Cu3AlTe4 (I-42m)

The starting structure is a guess, made by putting other elements into another crystal's structure, and relaxing or resizing it with learned potentials.

The geometry is from r2SCAN (VASP, 500 eV cutoff) under symmetry constraints. Values from PBEsol (VASP) and the machine-learned potential PET-OMAD-S follow a separate relaxation.

Computing times, on virtual CPUs of a shared AMD EPYC server
Method | k-points | One run
r2SCAN (VASP) | 9×9×9 | not given
r2SCAN (GPAW) | 9×9×9 | 8.6 min on 8 CPUs
PBEsol (VASP) | 9×9×9 | not given
PET-OMAD-S | n/a | under 1 s on 1 CPU
One run is the wall time to compute the 8-atom cell from scratch, at fixed geometry with those k-points, plus any analysis of its bands, orbitals and charges, which differs between methods.

The density of states is a broadened average over interpolated bands, and can be 20% or more from the value at the Fermi level itself. The k-mesh alone can make changes of about 3% in the density of states, so its trend here is hardly resolved.

Formation energy (eV/atom): r2SCAN gives −0.254, PBEsol gives −0.146, PET-OMAD-S gives −0.121
Volume per atom (Å³): r2SCAN gives 26.16, PBEsol gives 25.58, PET-OMAD-S gives 25.74
Bulk modulus (GPa): PET-OMAD-S gives 58
Density of states at E_F (states/eV per atom): r2SCAN gives 0.61, PBEsol gives 0.59

It has no band gap in r2SCAN, and the states at the Fermi level are mainly Te p and Cu d.

At 0 K, PET-OMAD-S finds no imaginary vibration in a supercell of 64 atoms.

The crystal is tetragonal (I-42m). Its primitive cell in extended XYZ format, in Å:
8
Lattice="5.993 -2.9544 2.9544 5.993 2.9544 -2.9544 -5.993 2.9544 2.9544" pbc="T T T"
Al 5.993 0 0
Cu 0 0 0
Cu 2.997 2.954 0
Cu 2.997 0 2.954
Te 7.524 -1.515 1.515
Te 4.462 1.515 1.515
Te 7.524 1.515 -1.515
Te -1.531 1.439 1.439